Relaxed structures from a DFT study of Mo(NtBu)2(NMe2)2 adsorbed on bare Cu(111)

They can include metastable forms and reference structures, such as a clean host or a free molecule. Learned potentials proposed many of the starting structures, and made any amorphous part.

A slab (C12Cu108H30MoN4), relaxed in r2SCAN+rVV10 with the first 54 atoms held:
155
Lattice="13.0813 0 0 -6.5407 11.3288 0 0 0 30" pbc="T T F"
Cu 2.907 0 5
Cu 7.267 0 5
Cu 11.628 0 5
Cu 0.727 1.259 5
Cu 5.087 1.259 5
Cu 9.448 1.259 5
Cu -1.454 2.518 5
Cu 2.907 2.518 5
Cu 7.267 2.518 5
Cu 0.727 3.776 5
Cu 5.087 3.776 5
Cu 9.448 3.776 5
Cu -1.454 5.035 5
Cu 2.907 5.035 5
Cu 7.267 5.035 5
Cu -3.634 6.294 5
Cu 0.727 6.294 5
Cu 5.087 6.294 5
Cu -1.454 7.553 5
Cu 2.907 7.553 5
Cu 7.267 7.553 5
Cu -3.634 8.811 5
Cu 0.727 8.811 5
Cu 5.087 8.811 5
Cu -5.814 10.07 5
Cu -1.454 10.07 5
Cu 2.907 10.07 5
Cu 1.454 0 7.056
Cu 5.814 0 7.056
Cu 10.174 0 7.056
Cu -0.727 1.259 7.056
Cu 3.634 1.259 7.056
Cu 7.994 1.259 7.056
Cu 1.454 2.518 7.056
Cu 5.814 2.518 7.056
Cu 10.174 2.518 7.056
Cu -0.727 3.776 7.056
Cu 3.634 3.776 7.056
Cu 7.994 3.776 7.056
Cu -2.907 5.035 7.056
Cu 1.454 5.035 7.056
Cu 5.814 5.035 7.056
Cu -0.727 6.294 7.056
Cu 3.634 6.294 7.056
Cu 7.994 6.294 7.056
Cu -2.907 7.553 7.056
Cu 1.454 7.553 7.056
Cu 5.814 7.553 7.056
Cu -5.087 8.811 7.056
Cu -0.727 8.811 7.056
Cu 3.634 8.811 7.056
Cu -2.907 10.07 7.056
Cu 1.454 10.07 7.056
Cu 5.814 10.07 7.056
Cu 2.172 1.248 9.089
Cu 6.53 1.241 9.088
Cu 10.889 1.246 9.087
Cu -0.009 2.506 9.089
Cu 4.353 2.504 9.086
Cu 8.715 2.506 9.082
Cu -2.171 3.796 9.135
Cu 2.173 3.767 9.088
Cu 6.533 3.754 9.078
Cu -0.043 5.024 9.132
Cu 4.356 5.021 9.089
Cu 8.734 5.044 9.123
Cu 2.17 6.282 9.083
Cu 6.534 6.281 9.079
Cu -0.035 7.536 9.122
Cu 4.358 7.541 9.089
Cu 8.731 7.513 9.125
Cu -2.174 8.771 9.126
Cu 2.182 8.795 9.079
Cu 6.534 8.807 9.08
Cu -4.364 10.049 9.088
Cu -0.007 10.058 9.078
Cu 4.352 10.058 9.089
Cu -2.196 11.32 9.08
Cu 2.173 11.314 9.09
Cu 6.531 11.316 9.088
Cu -2.187 6.281 9.372
Cu 0.722 1.221 11.114
Cu 9.436 1.23 11.127
Cu 5.079 1.255 11.132
Cu 2.909 2.49 11.118
Cu 7.252 2.49 11.116
Cu 11.621 2.469 11.106
Cu 0.736 3.738 11.101
Cu 9.437 3.725 11.088
Cu 5.07 3.754 11.128
Cu 2.907 5.014 11.124
Cu 7.215 5.002 11.07
Cu 0.746 6.261 11.089
Cu 5.06 6.274 11.127
Cu 2.908 7.535 11.118
Cu 7.205 7.555 11.074
Cu -3.653 8.811 11.111
Cu 0.752 8.824 11.073
Cu 5.063 8.8 11.132
Cu -1.455 10.107 11.075
Cu 2.904 10.058 11.132
Cu 7.253 10.055 11.127
Cu -3.647 11.314 11.127
Cu 0.727 11.325 11.128
Cu 5.077 11.3 11.126
Cu 9.369 6.273 11.404
Cu -1.424 7.597 11.411
Cu -1.433 4.963 11.496
H 0.686 3.124 13.122
H 11.391 2.255 13.42
N 8.817 6.085 13.407
N -0.986 7.977 13.425
H 8.941 3.972 13.515
H 0.782 6.814 13.539
H 6.929 7.041 13.45
H -0.878 10.09 13.473
H 7.298 4.628 13.616
H 1.034 8.568 13.631
N -1.372 4.907 13.712
H 8.31 8.126 13.676
H -2.505 9.432 13.703
C 8.343 4.791 13.918
Mo -2.287 6.446 13.888
C 7.925 7.131 13.912
C 0.372 7.745 13.936
C -1.449 9.27 13.934
C 0.668 3.596 14.115
H 1.257 4.513 14.073
C 11.478 2.589 14.461
C -0.767 3.865 14.56
H 1.151 2.895 14.8
H 10.471 2.75 14.85
H 11.951 1.784 15.028
H 8.394 4.767 15.017
H 7.811 7.037 14.999
H 0.366 7.696 15.035
H -1.306 9.316 15.022
N -2.541 6.844 15.577
C -0.724 4.324 16.017
H -0.12 5.227 16.118
H -4.462 8.618 16.279
H -1.726 4.535 16.387
H -2.898 9.424 16.445
H -0.281 3.536 16.628
C -2.848 7.296 16.914
C -3.549 8.663 16.873
H 8.357 6.206 17.058
H -0.863 8.12 17.225
H 9.764 5.287 17.615
C 9.307 6.276 17.59
C -1.545 7.423 17.715
H -1.049 6.458 17.809
H -3.813 8.968 17.888
H 9.103 6.588 18.617
H -1.763 7.8 18.716

A slab (C12Cu108H30MoN4), relaxed in r2SCAN+rVV10 with the first 54 atoms held:
155
Lattice="13.0813 0 0 -6.5407 11.3288 0 0 0 30" pbc="T T F"
Cu 2.907 0 5
Cu 7.267 0 5
Cu 11.628 0 5
Cu 0.727 1.259 5
Cu 5.087 1.259 5
Cu 9.448 1.259 5
Cu -1.454 2.518 5
Cu 2.907 2.518 5
Cu 7.267 2.518 5
Cu 0.727 3.776 5
Cu 5.087 3.776 5
Cu 9.448 3.776 5
Cu -1.454 5.035 5
Cu 2.907 5.035 5
Cu 7.267 5.035 5
Cu -3.634 6.294 5
Cu 0.727 6.294 5
Cu 5.087 6.294 5
Cu -1.454 7.553 5
Cu 2.907 7.553 5
Cu 7.267 7.553 5
Cu -3.634 8.811 5
Cu 0.727 8.811 5
Cu 5.087 8.811 5
Cu -5.814 10.07 5
Cu -1.454 10.07 5
Cu 2.907 10.07 5
Cu 1.454 0 7.056
Cu 5.814 0 7.056
Cu 10.174 0 7.056
Cu -0.727 1.259 7.056
Cu 3.634 1.259 7.056
Cu 7.994 1.259 7.056
Cu 1.454 2.518 7.056
Cu 5.814 2.518 7.056
Cu 10.174 2.518 7.056
Cu -0.727 3.776 7.056
Cu 3.634 3.776 7.056
Cu 7.994 3.776 7.056
Cu -2.907 5.035 7.056
Cu 1.454 5.035 7.056
Cu 5.814 5.035 7.056
Cu -0.727 6.294 7.056
Cu 3.634 6.294 7.056
Cu 7.994 6.294 7.056
Cu -2.907 7.553 7.056
Cu 1.454 7.553 7.056
Cu 5.814 7.553 7.056
Cu -5.087 8.811 7.056
Cu -0.727 8.811 7.056
Cu 3.634 8.811 7.056
Cu -2.907 10.07 7.056
Cu 1.454 10.07 7.056
Cu 5.814 10.07 7.056
Cu 6.536 1.244 9.088
Cu 2.179 1.251 9.08
Cu 10.904 1.274 9.123
Cu -0.04 2.506 9.126
Cu 4.354 2.505 9.088
Cu 8.733 2.534 9.134
Cu 2.164 3.764 9.088
Cu 6.534 3.765 9.088
Cu -0.039 5.019 9.125
Cu 4.354 5.025 9.088
Cu 8.732 4.992 9.132
Cu -2.178 6.253 9.123
Cu 2.18 6.276 9.08
Cu 6.535 6.285 9.087
Cu -0.007 7.54 9.078
Cu 4.353 7.539 9.089
Cu 8.714 7.536 9.084
Cu -2.196 8.804 9.079
Cu 2.171 8.793 9.088
Cu 6.53 8.8 9.091
Cu -4.37 10.062 9.089
Cu -0.01 10.056 9.088
Cu 4.345 10.052 9.079
Cu -2.189 11.314 9.086
Cu 2.173 11.317 9.082
Cu 6.533 11.317 9.08
Cu 10.893 3.762 9.374
Cu 0.758 1.206 11.077
Cu 5.062 1.233 11.116
Cu 9.409 1.223 11.088
Cu 2.9 2.497 11.127
Cu 7.228 2.493 11.1
Cu 0.735 3.757 11.111
Cu 5.054 3.762 11.113
Cu 2.899 5.017 11.128
Cu 7.227 5.031 11.105
Cu 0.758 6.31 11.074
Cu 5.065 6.279 11.127
Cu 9.407 6.294 11.089
Cu 2.908 7.542 11.131
Cu 7.247 7.541 11.127
Cu -1.456 7.58 11.071
Cu -3.651 8.803 11.117
Cu 0.723 8.809 11.128
Cu 5.076 8.784 11.13
Cu 2.89 10.042 11.117
Cu 7.263 10.036 11.128
Cu -1.464 10.06 11.13
Cu -3.634 11.302 11.132
Cu 0.708 11.303 11.123
Cu 5.084 11.266 11.073
Cu 11.647 2.437 11.412
Cu -1.432 5.079 11.41
Cu 9.373 3.761 11.495
H 6.702 2.883 13.104
N 11.749 1.87 13.427
H 7.159 5.371 13.415
N -1.319 5.646 13.417
H 0.445 0.722 13.473
H 9.857 0.921 13.542
H -3.201 6.615 13.515
H 0.465 6.783 13.465
H -1.799 7.696 13.614
H 4.708 11.154 13.63
H 0.686 2.459 13.71
N 9.282 3.75 13.709
H 0.695 5.043 13.69
C 10.868 0.81 13.938
C 0.018 1.625 13.938
Mo -2.01 3.761 13.895
C 0.033 5.881 13.926
C -2.192 6.716 13.92
H 7.607 1.681 14.053
C 7.115 2.654 14.098
C 7.396 5.12 14.456
C 8.071 3.753 14.552
H 6.263 2.59 14.779
H 8.042 5.905 14.854
H 10.83 0.839 15.037
H -0.015 1.473 15.024
H 6.458 5.117 15.017
H 0.008 6.026 15.013
H -2.242 6.689 15.018
N -1.552 3.774 15.588
C 8.437 3.475 16.009
H 8.908 2.496 16.106
H 0.938 4.548 16.333
H 9.124 4.229 16.388
H 0.848 2.788 16.478
H 7.528 3.488 16.614
C 0.51 3.729 16.911
C -1.024 3.808 16.932
H -1.032 5.978 17.078
H 11.774 1.677 17.236
C -1.449 5.12 17.607
H -2.535 5.219 17.624
C 11.503 2.616 17.723
H 10.418 2.668 17.8
H 0.892 3.792 17.933
H -1.085 5.14 18.636
H -1.157 2.615 18.73

A slab (C12Cu108H30MoN4), relaxed in r2SCAN+rVV10 with the first 54 atoms held:
155
Lattice="13.0813 0 0 -6.5407 11.3288 0 0 0 30" pbc="T T F"
Cu 2.907 0 5
Cu 7.267 0 5
Cu 11.628 0 5
Cu 0.727 1.259 5
Cu 5.087 1.259 5
Cu 9.448 1.259 5
Cu -1.454 2.518 5
Cu 2.907 2.518 5
Cu 7.267 2.518 5
Cu 0.727 3.776 5
Cu 5.087 3.776 5
Cu 9.448 3.776 5
Cu -1.454 5.035 5
Cu 2.907 5.035 5
Cu 7.267 5.035 5
Cu -3.634 6.294 5
Cu 0.727 6.294 5
Cu 5.087 6.294 5
Cu -1.454 7.553 5
Cu 2.907 7.553 5
Cu 7.267 7.553 5
Cu -3.634 8.811 5
Cu 0.727 8.811 5
Cu 5.087 8.811 5
Cu -5.814 10.07 5
Cu -1.454 10.07 5
Cu 2.907 10.07 5
Cu 1.454 0 7.056
Cu 5.814 0 7.056
Cu 10.174 0 7.056
Cu -0.727 1.259 7.056
Cu 3.634 1.259 7.056
Cu 7.994 1.259 7.056
Cu 1.454 2.518 7.056
Cu 5.814 2.518 7.056
Cu 10.174 2.518 7.056
Cu -0.727 3.776 7.056
Cu 3.634 3.776 7.056
Cu 7.994 3.776 7.056
Cu -2.907 5.035 7.056
Cu 1.454 5.035 7.056
Cu 5.814 5.035 7.056
Cu -0.727 6.294 7.056
Cu 3.634 6.294 7.056
Cu 7.994 6.294 7.056
Cu -2.907 7.553 7.056
Cu 1.454 7.553 7.056
Cu 5.814 7.553 7.056
Cu -5.087 8.811 7.056
Cu -0.727 8.811 7.056
Cu 3.634 8.811 7.056
Cu -2.907 10.07 7.056
Cu 1.454 10.07 7.056
Cu 5.814 10.07 7.056
Cu 10.898 1.242 9.092
Cu 2.19 1.278 9.139
Cu 6.526 1.252 9.081
Cu -0.004 2.502 9.081
Cu 8.723 2.507 9.08
Cu 6.505 3.765 9.12
Cu 10.901 3.763 9.085
Cu 0.001 5.018 9.081
Cu 8.722 5.02 9.081
Cu -2.184 6.284 9.091
Cu 2.19 6.257 9.118
Cu 6.528 6.278 9.083
Cu -0.009 7.549 9.081
Cu 4.355 7.533 9.084
Cu 8.711 7.534 9.09
Cu -2.192 8.8 9.09
Cu 2.168 8.806 9.08
Cu 6.531 8.792 9.084
Cu -4.372 10.057 9.086
Cu -0.01 10.063 9.084
Cu 4.351 10.053 9.091
Cu -2.194 11.317 9.083
Cu 2.174 11.321 9.091
Cu 6.535 11.313 9.086
Cu 4.339 2.529 9.204
Cu 2.201 3.764 9.203
Cu 4.34 4.996 9.218
Cu 0.686 1.232 11.102
Cu 5.09 1.188 11.096
Cu 9.444 1.237 11.135
Cu 7.293 2.478 11.071
Cu 11.599 2.495 11.127
Cu 0.665 3.743 11.096
Cu 9.446 3.756 11.122
Cu -1.483 5.019 11.119
Cu 7.301 5.047 11.077
Cu 0.682 6.294 11.07
Cu 5.104 6.314 11.125
Cu 9.449 6.282 11.133
Cu -1.468 7.537 11.134
Cu 7.266 7.548 11.132
Cu 2.902 7.588 11.073
Cu -3.642 8.777 11.119
Cu 0.712 8.8 11.122
Cu 5.085 8.806 11.131
Cu -1.457 10.033 11.124
Cu 7.247 10.043 11.111
Cu 2.899 10.066 11.133
Cu -3.641 11.285 11.099
Cu 0.729 11.295 11.119
Cu 5.068 11.305 11.129
Cu 5.141 3.758 11.386
Cu 2.874 5.071 11.379
Cu 2.87 2.459 11.458
H -4.231 11.023 13.108
H 0.365 1.317 13.383
N 5.69 3.535 13.415
N 2.442 5.46 13.4
H 2.364 7.575 13.443
H 5.537 1.423 13.514
H 0.656 4.327 13.507
H 7.588 4.467 13.472
H 7.191 2.058 13.608
H 0.431 6.085 13.593
N 2.824 2.365 13.701
H 6.222 5.567 13.708
H 3.982 6.894 13.667
C 6.15 2.232 13.916
Mo 3.719 3.914 13.881
C 6.593 4.564 13.933
C 1.079 5.252 13.905
C 2.925 6.747 13.905
H -2.758 11.215 14.086
C -3.848 11.273 14.108
C 0.687 1.415 14.427
C 2.208 1.324 14.544
H 0.321 2.371 14.805
H -4.23 10.506 14.786
H 0.218 0.608 14.995
H 6.106 2.205 15.015
H 6.702 4.455 15.02
H 1.076 5.204 15.003
H 2.788 6.802 14.992
N 3.939 4.321 15.573
C 2.61 1.516 16.006
H 3.691 1.439 16.12
H 4.568 6.85 16.298
H 2.291 2.491 16.371
H 6.023 5.864 16.477
H 2.137 0.741 16.611
C 4.175 4.797 16.916
C 5.037 6.067 16.893
H 2.316 5.919 17.05
H 5.842 3.442 17.231
H 2.18 4.241 17.596
C 2.829 5.117 17.582
C 4.903 3.709 17.718
H 4.29 2.814 17.808
H 5.166 6.439 17.912
H 2.995 5.439 18.612
H 5.127 4.079 18.721

A slab (C12Cu108H30MoN4), relaxed in r2SCAN+rVV10 with the first 54 atoms held:
155
Lattice="13.0813 0 0 -6.5407 11.3288 0 0 0 30" pbc="T T F"
Cu 2.907 0 5
Cu 7.267 0 5
Cu 11.628 0 5
Cu 0.727 1.259 5
Cu 5.087 1.259 5
Cu 9.448 1.259 5
Cu -1.454 2.518 5
Cu 2.907 2.518 5
Cu 7.267 2.518 5
Cu 0.727 3.776 5
Cu 5.087 3.776 5
Cu 9.448 3.776 5
Cu -1.454 5.035 5
Cu 2.907 5.035 5
Cu 7.267 5.035 5
Cu -3.634 6.294 5
Cu 0.727 6.294 5
Cu 5.087 6.294 5
Cu -1.454 7.553 5
Cu 2.907 7.553 5
Cu 7.267 7.553 5
Cu -3.634 8.811 5
Cu 0.727 8.811 5
Cu 5.087 8.811 5
Cu -5.814 10.07 5
Cu -1.454 10.07 5
Cu 2.907 10.07 5
Cu 1.454 0 7.056
Cu 5.814 0 7.056
Cu 10.174 0 7.056
Cu -0.727 1.259 7.056
Cu 3.634 1.259 7.056
Cu 7.994 1.259 7.056
Cu 1.454 2.518 7.056
Cu 5.814 2.518 7.056
Cu 10.174 2.518 7.056
Cu -0.727 3.776 7.056
Cu 3.634 3.776 7.056
Cu 7.994 3.776 7.056
Cu -2.907 5.035 7.056
Cu 1.454 5.035 7.056
Cu 5.814 5.035 7.056
Cu -0.727 6.294 7.056
Cu 3.634 6.294 7.056
Cu 7.994 6.294 7.056
Cu -2.907 7.553 7.056
Cu 1.454 7.553 7.056
Cu 5.814 7.553 7.056
Cu -5.087 8.811 7.056
Cu -0.727 8.811 7.056
Cu 3.634 8.811 7.056
Cu -2.907 10.07 7.056
Cu 1.454 10.07 7.056
Cu 5.814 10.07 7.056
Cu 2.17 1.246 9.089
Cu 6.533 1.24 9.09
Cu 10.894 1.249 9.092
Cu -0.009 2.504 9.09
Cu 4.348 2.504 9.093
Cu 8.715 2.499 9.086
Cu -2.174 3.79 9.142
Cu 2.171 3.766 9.089
Cu 6.529 3.754 9.091
Cu -0.031 5.027 9.137
Cu 4.356 5.021 9.091
Cu 8.711 5.023 9.086
Cu -2.182 6.263 9.135
Cu 2.174 6.282 9.088
Cu 6.535 6.28 9.087
Cu -0.019 7.544 9.095
Cu 4.354 7.541 9.094
Cu -4.355 7.558 9.133
Cu -2.206 8.793 9.125
Cu 2.177 8.798 9.097
Cu 6.533 8.802 9.092
Cu -4.352 10.028 9.144
Cu 0 10.054 9.084
Cu 4.353 10.06 9.098
Cu -2.19 11.314 9.088
Cu 2.176 11.312 9.095
Cu 6.536 11.316 9.093
Cu 2.896 0.002 11.108
Cu 0.717 1.239 11.136
Cu 9.439 1.235 11.132
Cu 5.079 1.253 11.123
Cu 2.895 2.502 11.141
Cu 7.25 2.488 11.122
Cu 11.623 2.488 11.119
Cu 0.726 3.745 11.108
Cu 9.411 3.734 11.104
Cu 5.066 3.756 11.133
Cu 2.901 5.014 11.123
Cu 7.233 5.009 11.108
Cu 0.751 6.304 11.099
Cu 5.064 6.272 11.133
Cu 9.397 6.253 11.121
Cu 2.908 7.542 11.139
Cu 7.22 7.532 11.11
Cu 0.721 8.799 11.134
Cu 5.068 8.799 11.136
Cu -1.426 10.079 11.088
Cu 2.896 10.053 11.143
Cu 7.245 10.057 11.122
Cu 0.73 11.316 11.137
Cu 5.075 11.311 11.14
Cu -1.459 7.535 11.151
Cu -1.481 5.053 11.374
Cu -3.617 8.768 11.363
H 7.159 3.943 13.414
N -1.369 5.179 13.418
N -3.396 8.799 13.402
H -1.426 9.595 13.45
H 0.693 4.692 13.544
H 0.344 6.434 13.487
H -2.723 10.809 13.517
H 10.333 3.599 13.679
H 7.616 8.465 13.677
H -1.046 3.13 13.828
H 6.248 6.324 13.779
Mo -2.726 6.798 13.839
H -4.958 10.157 13.826
C -0.007 5.472 13.878
C -2.425 9.804 13.85
C -1.778 3.917 14.057
N 8.847 5.942 14.078
C -4.678 9.118 14.05
C 7.519 3.934 14.448
H 8.4 3.295 14.499
C 6.547 6.203 14.824
C 7.821 5.357 14.926
H -2.356 9.81 14.944
H 0.026 5.518 14.974
H 6.735 3.498 15.073
H -1.834 4.029 15.15
H -4.606 9.009 15.143
H 6.691 7.189 15.266
H 5.735 5.7 15.353
N -2.023 7.204 15.387
H -0.254 9.146 15.914
H 0.576 7.588 15.97
C 8.311 5.317 16.374
H 9.194 4.682 16.459
C -0.129 8.232 16.495
H 8.566 6.319 16.718
C -1.477 7.522 16.684
H -2.579 9.388 16.929
H 7.527 4.913 17.018
H -0.599 5.55 16.98
C -2.444 8.439 17.447
C -1.28 6.231 17.491
H 0.296 8.493 17.467
H -2.231 5.723 17.644
H -3.419 7.965 17.562
H -2.041 8.645 18.441
H -0.854 6.473 18.467

The free adsorbate (C12H30MoN4), relaxed in r2SCAN+rVV10:
47
C12H30MoN4
Mo -0.161 0.353 -0.666
C 0.45 -3.537 -0.304
C 1.394 -2.342 -0.124
C 2.665 -2.548 -0.957
C 1.76 -2.181 1.354
N 0.729 -1.161 -0.601
H 0.182 -3.654 -1.355
H -0.466 -3.381 0.269
H 0.928 -4.457 0.039
H 3.331 -1.691 -0.847
H 3.196 -3.446 -0.632
H 2.412 -2.656 -2.013
H 0.859 -2.024 1.948
H 2.415 -1.319 1.487
H 2.272 -3.072 1.724
C 0.536 1.301 2.991
C -0.822 1.27 2.282
C -1.684 0.131 2.837
C -1.542 2.611 2.474
N -0.622 1.063 0.872
H 1.052 0.35 2.857
H 1.16 2.093 2.574
H 0.406 1.484 4.06
H -2.643 0.096 2.318
H -1.181 -0.826 2.692
H -1.868 0.274 3.904
H -0.94 3.425 2.068
H -1.717 2.803 3.535
H -2.503 2.602 1.959
C 0.954 3.087 -1.359
N 0.986 1.658 -1.591
C 1.969 1.293 -2.589
H 0.672 3.632 -2.271
H 0.236 3.331 -0.578
H 1.944 3.455 -1.051
H 1.734 1.746 -3.563
H 2.004 0.212 -2.715
H 2.971 1.642 -2.299
C -3.068 0.707 -1.447
N -1.829 -0.016 -1.645
C -1.958 -1.043 -2.657
H -2.957 1.445 -0.655
H -3.881 0.019 -1.172
H -3.377 1.227 -2.364
H -1.027 -1.595 -2.764
H -2.216 -0.609 -3.634
H -2.756 -1.753 -2.394

A slab (C12Cu108H30MoN4), relaxed in rev-vdW-DF2 with the first 54 atoms held:
155
Lattice="13.2553 0 0 -6.6277 11.4794 0 0 0 30.399" pbc="T T F"
Cu 2.946 0 5.066
Cu 7.364 0 5.066
Cu 11.783 0 5.066
Cu 0.737 1.276 5.066
Cu 5.155 1.276 5.066
Cu 9.574 1.276 5.066
Cu -1.473 2.551 5.066
Cu 2.946 2.551 5.066
Cu 7.364 2.551 5.066
Cu 0.737 3.826 5.066
Cu 5.155 3.826 5.066
Cu 9.574 3.826 5.066
Cu -1.473 5.102 5.066
Cu 2.946 5.102 5.066
Cu 7.364 5.102 5.066
Cu -3.682 6.378 5.066
Cu 0.737 6.378 5.066
Cu 5.155 6.378 5.066
Cu -1.473 7.654 5.066
Cu 2.946 7.654 5.066
Cu 7.364 7.654 5.066
Cu -3.682 8.928 5.066
Cu 0.737 8.928 5.066
Cu 5.155 8.928 5.066
Cu -5.891 10.204 5.066
Cu -1.473 10.204 5.066
Cu 2.946 10.204 5.066
Cu 1.473 0 7.15
Cu 5.891 0 7.15
Cu 10.309 0 7.15
Cu -0.737 1.276 7.15
Cu 3.682 1.276 7.15
Cu 8.1 1.276 7.15
Cu 1.473 2.551 7.15
Cu 5.891 2.551 7.15
Cu 10.309 2.551 7.15
Cu -0.737 3.826 7.15
Cu 3.682 3.826 7.15
Cu 8.1 3.826 7.15
Cu -2.946 5.102 7.15
Cu 1.473 5.102 7.15
Cu 5.891 5.102 7.15
Cu -0.737 6.378 7.15
Cu 3.682 6.378 7.15
Cu 8.1 6.378 7.15
Cu -2.946 7.654 7.15
Cu 1.473 7.654 7.15
Cu 5.891 7.654 7.15
Cu -5.155 8.928 7.15
Cu -0.737 8.928 7.15
Cu 3.682 8.928 7.15
Cu -2.946 10.204 7.15
Cu 1.473 10.204 7.15
Cu 5.891 10.204 7.15
Cu 2.198 1.258 9.213
Cu 6.614 1.252 9.209
Cu 11.033 1.258 9.209
Cu -0.011 2.534 9.209
Cu 4.406 2.531 9.21
Cu 8.827 2.533 9.201
Cu -2.21 3.836 9.233
Cu 2.199 3.811 9.21
Cu 6.616 3.797 9.196
Cu -0.039 5.088 9.231
Cu 4.409 5.082 9.211
Cu 8.848 5.108 9.246
Cu 2.198 6.36 9.202
Cu 6.617 6.359 9.196
Cu -0.04 7.63 9.244
Cu 4.414 7.637 9.209
Cu 8.842 7.61 9.248
Cu -2.205 8.885 9.249
Cu 2.209 8.908 9.198
Cu 6.619 8.92 9.2
Cu -4.423 10.179 9.209
Cu -0.009 10.188 9.197
Cu 4.409 10.188 9.211
Cu -2.227 11.465 9.202
Cu 2.2 11.46 9.211
Cu 6.618 11.463 9.211
Cu -2.233 6.384 9.447
Cu 9.562 3.762 11.237
Cu 7.31 5.058 11.212
Cu 0.75 6.328 11.236
Cu 7.308 7.639 11.217
Cu 0.754 8.928 11.216
Cu -1.478 10.216 11.224
Cu 0.726 1.238 11.277
Cu 9.559 1.237 11.28
Cu 5.139 1.257 11.284
Cu 2.935 2.517 11.279
Cu 7.345 2.513 11.265
Cu 11.773 2.504 11.26
Cu 0.733 3.785 11.257
Cu 5.132 3.792 11.28
Cu 2.94 5.069 11.28
Cu 5.126 6.348 11.277
Cu 2.942 7.625 11.265
Cu -3.697 8.908 11.263
Cu 5.131 8.907 11.283
Cu 2.939 10.181 11.283
Cu 7.349 10.178 11.278
Cu 5.143 11.446 11.28
Cu -3.699 11.452 11.282
Cu 0.73 11.462 11.279
Cu -1.474 5.045 11.454
Cu 9.51 6.328 11.604
Cu -1.442 7.655 11.617
H 0.717 3.5 13.545
H 7.072 7.1 13.605
H 11.658 2.351 13.67
H 9.073 4.014 13.746
N 8.969 6.137 13.653
H 0.767 6.803 13.742
N -0.991 7.998 13.675
H -0.817 10.118 13.659
H 7.417 4.687 13.758
H 1.056 8.567 13.779
H 8.453 8.194 13.879
H -2.473 9.512 13.918
C 8.452 4.839 14.123
C 8.055 7.194 14.11
C 0.389 7.757 14.134
N -1.446 4.971 14.234
Mo -2.326 6.51 14.222
C -1.414 9.324 14.151
C 0.628 3.746 14.618
C 11.645 2.594 14.746
H 1.19 4.674 14.803
C -0.845 3.897 15.021
H 10.595 2.678 15.065
H 1.097 2.928 15.187
H 8.436 4.805 15.23
H 7.892 7.113 15.201
H 0.432 7.736 15.242
H -1.264 9.401 15.244
H 12.114 1.757 15.287
N -2.65 7.046 15.867
C -0.924 4.233 16.516
H -4.606 8.796 16.554
H -3.035 9.632 16.636
H -0.375 5.16 16.732
H -1.969 4.362 16.829
H -0.479 3.415 17.102
C -3.669 8.879 17.122
C -2.949 7.518 17.201
H 8.45 6.376 17.359
H -0.965 8.387 17.484
C 9.394 6.498 17.908
H 9.883 5.518 17.983
C -1.637 7.68 17.991
H -1.12 6.718 18.094
H -3.91 9.232 18.136
H 9.159 6.848 18.925
H -1.854 8.069 18.998
